Relaxed point defects in AlO2H (Pnma)

Each is one defect in a periodic cell, named by the atoms that it adds and removes. Nearby atoms may have rearranged, and its site needn't be the most stable one. Unless it was free, the lattice is the bulk crystal's, which may come from another functional.

One Al vacancy (Al31H32O64, charge -2, atomic moments summing to 0.9 μB), relaxed in r2SCAN+rVV10:
127
Lattice="0 5.675 8.758 0 5.675 -8.758 -9.3983 5.675 0" pbc="T T T"
H -5.535 9.231 -8.367
O -0.634 6.385 -7.87
O -2.828 7.805 -7.846
O -5.186 9.209 -7.426
O -7.532 10.505 -7.345
H -0.739 6.385 -6.875
H -8.232 10.627 -6.628
Al -6.048 7.817 -6.37
Al -5.993 10.684 -6.351
O -4.172 7.792 -5.699
O -1.86 6.385 -5.63
O -6.511 9.219 -5.254
O -8.908 10.64 -5.194
H -3.82 7.8 -4.756
Al -1.272 4.958 -4.564
Al -1.271 7.812 -4.563
Al -8.066 9.266 -4.199
Al -8.106 12.06 -4.221
H -5.524 6.385 -4.041
H -5.569 9.232 -4.01
H -5.591 12.06 -3.988
O -0.516 3.497 -3.479
O -2.825 4.961 -3.472
O -2.825 7.808 -3.472
O -0.517 9.271 -3.479
O -2.837 10.644 -3.452
O -0.541 6.384 -3.442
O -5.187 6.385 -3.098
O -7.512 7.804 -3.131
O -5.204 9.234 -3.057
O -7.538 10.646 -3.07
O -7.538 13.473 -3.071
O -5.208 12.06 -3.041
H -0.826 3.49 -2.531
H -0.888 6.384 -2.503
H -0.825 9.28 -2.531
Al -3.351 6.384 -2.408
Al -3.351 9.216 -2.388
Al -6.047 7.82 -2.017
Al -6.059 10.644 -1.977
Al -6.058 13.476 -1.978
H -8.573 7.73 -1.761
H -8.569 10.658 -1.8
H -8.568 13.46 -1.801
O -4.2 4.968 -1.341
O -4.2 7.801 -1.341
O -1.908 9.203 -1.251
O -4.195 10.641 -1.311
O -1.908 3.565 -1.249
O -1.896 6.384 -1.25
O -6.503 6.384 -0.979
O -8.992 7.978 -0.909
O -6.554 9.21 -0.901
O -8.907 10.673 -0.852
O -6.555 12.06 -0.892
O -8.907 13.444 -0.853
O -8.992 16.139 -0.911
H -3.902 4.996 -0.387
H -3.901 7.773 -0.387
H -3.841 10.634 -0.372
Al -1.305 2.134 -0.215
Al -1.363 4.966 -0.179
Al -1.363 7.803 -0.18
Al -1.303 10.635 -0.216
H -6.168 6.385 -0.04
Al -8.071 9.178 0.182
Al -8.06 12.06 0.215
Al -8.073 14.941 0.181
H -5.534 9.215 0.389
H -5.546 12.059 0.379
O -0.518 3.565 0.887
O -2.85 4.966 0.93
O -0.529 6.384 0.892
O -2.851 7.803 0.928
O -0.519 9.204 0.887
O -2.827 10.64 0.912
O -5.185 9.237 1.329
O -7.534 10.644 1.271
O -5.194 12.06 1.322
O -7.533 13.477 1.27
O -5.229 6.384 1.379
O -7.529 7.939 1.409
H -0.829 3.539 1.839
H -0.89 6.385 1.833
H -0.83 9.229 1.839
Al -3.337 3.548 2.002
Al -3.432 6.385 1.975
Al -3.337 9.221 2.001
Al -3.335 12.06 1.985
H -8.23 7.813 2.121
Al -5.994 7.762 2.405
Al -6.048 10.628 2.389
H -8.554 10.635 2.557
H -8.555 13.484 2.558
O -1.859 3.547 3.12
O -4.169 4.93 3.095
O -1.887 6.383 3.11
O -4.17 7.84 3.096
O -1.859 9.222 3.12
O -4.172 10.653 3.058
O -6.553 12.06 3.448
O -6.537 6.386 3.531
O -6.51 9.225 3.505
O -8.891 10.647 3.503
O -8.889 13.47 3.506
O -8.907 7.804 3.565
H -3.825 4.941 4.038
H -3.825 7.829 4.038
H -3.819 10.645 4.001
Al -1.345 4.969 4.18
Al -1.345 7.799 4.18
Al -8.066 9.177 4.558
Al -8.036 12.058 4.574
H -5.571 9.213 4.747
O -0.504 6.385 5.244
O -2.836 7.799 5.307
O -7.512 10.64 5.627
O -5.203 9.21 5.7
H -0.839 6.384 6.191
Al -3.359 6.384 6.378
Al -3.352 9.227 6.369
Al -6.047 10.623 6.74
H -8.573 10.709 6.994
O -4.194 7.803 7.446
O -1.86 6.384 7.476
O -6.553 9.234 7.859
H -3.841 7.811 8.386
